Relaxed structures: P4/mmm MnPt(101) on I4/mcm Ir3Si(101)

1 cell of MnPt(101) on 1 of Ir3Si(101), with [11-1] along [010]; the film is strained by +0.4% and −5.0% in the plane and +2.5% along its normal. The learned potential PET-MAD placed the film on the substrate, for up to three pairs of terminations. DFT then relaxed up to 6 Å on each side of the interface, with the rest of the substrate held and the rest of the film rigid, and the same atoms of each slab alone.

The interface (18 Ir, 12 Mn, 12 Pt and 6 Si atoms), relaxed in r2SCAN+rVV10:
48
Lattice="5.2276 0 0 2.6138 4.7622 0 0 0 38.4" pbc="T T F"
Ir 1.62 1.317 6.845
Si 5.358 3.999 6.901
Ir 2.54 4.018 7.006
Ir 4.231 1.867 7.183
Ir 6.2 2.876 8.908
Si 5.226 0.678 9.031
Ir 2.637 0.681 9.185
Ir 3.602 3.251 9.414
Ir 6.896 4.349 11.021
Si 2.605 2.13 11.313
Ir 5.23 2.142 11.336
Ir 4.264 4.692 11.599
Ir 3.577 0.987 13.21
Ir 2.621 3.557 13.487
Si 5.22 3.565 13.513
Ir 0.964 1.367 13.789
Ir 4.275 2.423 15.415
Ir 2.605 0.239 15.684
Si 5.238 0.242 15.71
Ir 1.679 2.816 15.943
Ir 3.599 3.866 17.61
Si 2.503 1.682 17.934
Ir 5.267 1.697 17.882
Ir 6.191 4.301 18.084
Pt 1.404 0.737 20.065
Pt 2.617 3.185 20.121
Mn 5.234 3.15 20.135
Mn 4.023 0.855 20.197
Mn 1.431 2.263 22.328
Mn 2.757 4.667 22.349
Pt 4.045 2.298 22.407
Pt 5.371 4.662 22.391
Mn 2.862 1.389 24.639
Pt 5.477 1.387 24.623
Pt 6.789 3.764 24.621
Mn 4.175 3.776 24.65
Pt 1.665 0.495 26.886
Mn 4.278 0.495 26.886
Pt 2.972 2.877 26.886
Mn 5.585 2.877 26.886
Mn 1.827 1.984 29.176
Pt 4.441 1.984 29.176
Mn 3.134 4.365 29.176
Pt 5.748 4.365 29.176
Pt 0.683 1.091 31.465
Mn 3.297 1.091 31.465
Pt 1.99 3.473 31.465
Mn 4.604 3.473 31.465

The strained slab of P4/mmm MnPt(101) alone (12 Mn and 12 Pt atoms), relaxed in r2SCAN+rVV10:
24
Lattice="5.2276 0 0 2.6138 4.7622 0 0 0 25.6" pbc="T T F"
Mn 3.836 0.893 7.079
Mn 5.143 3.274 7.079
Pt 1.205 0.909 7.223
Pt 2.512 3.29 7.223
Mn 1.429 2.336 9.416
Pt 4.056 2.321 9.424
Mn 2.736 4.717 9.416
Pt 5.362 4.703 9.424
Mn 2.845 1.449 11.678
Pt 5.46 1.45 11.7
Mn 4.152 3.83 11.678
Pt 6.767 3.831 11.7
Pt 1.659 0.554 13.945
Mn 4.273 0.554 13.945
Pt 2.966 2.935 13.945
Mn 5.58 2.935 13.945
Mn 1.822 2.042 16.234
Pt 4.436 2.042 16.234
Mn 3.129 4.423 16.234
Pt 5.743 4.423 16.234
Pt 0.678 1.149 18.524
Mn 3.292 1.149 18.524
Pt 1.985 3.531 18.524
Mn 4.599 3.531 18.524
